Relaxed point defects in MgCa3 (P4/mmm)

Each is one defect in a periodic cell, named by the atoms that it adds and removes. Nearby atoms may have rearranged, and its site needn't be the most stable one. Unless it was free, the lattice is the bulk crystal's, which may come from another functional.

One Ca vacancy (Ca35Mg12), relaxed in r2SCAN:
47
Lattice="-3.9667 -11.9001 0 -3.9667 7.9334 -9.5013 15.8669 0 0" pbc="T T T"
Mg -3.968 0.002 -9.496
Mg 7.933 -0.002 -9.496
Mg -0.007 7.927 -9.494
Mg 3.971 7.924 -9.497
Mg 3.972 3.97 -9.417
Ca -1.994 -1.981 -7.504
Ca 1.994 -1.986 -7.505
Ca 5.959 -1.997 -7.513
Ca 9.904 -1.993 -7.511
Ca -1.985 2.005 -7.512
Ca 1.974 1.976 -7.512
Ca 5.958 1.957 -7.503
Ca 9.917 1.987 -7.503
Ca -1.996 5.963 -7.514
Ca 1.964 5.962 -7.498
Ca 5.971 5.959 -7.495
Ca 9.925 5.959 -7.513
Ca 7.933 -7.918 -4.754
Ca -3.977 -3.966 -4.752
Ca 0 -3.967 -4.751
Ca 3.954 0.013 -4.75
Ca 11.911 0.02 -4.756
Ca 0.013 3.953 -4.751
Ca 3.967 3.972 -4.765
Ca 3.977 -3.967 -4.749
Ca -0.001 -0.005 -4.737
Ca 7.934 -0.016 -4.748
Ca 7.922 3.947 -4.745
Ca -1.974 -9.91 -1.989
Ca 1.985 -9.938 -1.989
Ca 5.95 -9.92 -1.998
Ca 9.909 -9.89 -1.999
Ca 1.994 -5.953 -1.997
Ca -1.994 -5.947 -1.996
Ca 5.963 -5.94 -1.99
Ca 9.908 -5.937 -1.989
Ca -2.004 -1.992 -2.006
Ca 2.003 -1.996 -2.003
Ca 5.963 -1.997 -1.987
Ca 9.908 -1.992 -1.988
Mg -0.005 -0.003 -0.085
Mg 3.968 -7.935 -0.006
Mg 7.934 -7.931 -0.005
Mg -0.005 -3.957 -0.004
Mg 3.973 -3.96 -0.007
Mg 11.894 -3.964 -0.001
Mg 11.906 -0.003 0.001

One Mg vacancy (Ca36Mg11), relaxed in r2SCAN:
47
Lattice="-3.9667 -11.9001 0 -3.9667 7.9334 -9.5013 15.8669 0 0" pbc="T T T"
Mg 7.938 0.116 -9.491
Mg 7.944 3.938 -9.484
Ca 5.977 -2.006 -7.551
Ca 9.897 -2.01 -7.555
Ca -2.01 5.972 -7.556
Ca 9.946 5.982 -7.564
Ca -1.989 -1.975 -7.519
Ca 1.979 -1.972 -7.513
Ca -1.97 1.982 -7.515
Ca 1.984 1.988 -7.521
Ca 5.926 1.986 -7.488
Ca 9.925 1.98 -7.479
Ca 1.987 5.941 -7.49
Ca 5.946 5.946 -7.498
Ca 7.946 -7.92 -4.759
Ca -3.98 -3.963 -4.766
Ca 3.982 -3.956 -4.768
Ca 0.001 0.003 -4.796
Ca 7.933 -0.025 -4.765
Ca 7.947 3.973 -4.77
Ca -0.013 -7.939 -4.731
Ca 7.933 -3.97 -4.705
Ca 0.001 -3.941 -4.736
Ca 3.952 -0.011 -4.733
Ca 11.914 -0.003 -4.735
Ca -0.013 3.953 -4.742
Ca 1.988 -9.912 -2.003
Ca 5.946 -9.907 -2.011
Ca 2.007 -5.952 -2.014
Ca 5.95 -5.955 -1.98
Ca -1.991 -5.947 -2.023
Ca 9.904 -5.949 -1.986
Ca 1.956 -1.961 -1.95
Ca 5.954 -1.994 -1.988
Ca 9.922 -1.991 -1.982
Ca -2.012 -9.949 -1.937
Ca 9.943 -9.939 -1.946
Ca -1.963 -1.956 -1.946
Mg 7.825 -11.886 0
Mg -0.011 -7.905 -0.018
Mg 3.97 -7.943 -0.001
Mg 7.937 -7.948 0
Mg -0.004 -4.083 -0.01
Mg 3.963 -3.952 0
Mg 7.93 -3.958 0.001
Mg 4.075 -0.014 0
Mg 7.933 0 0
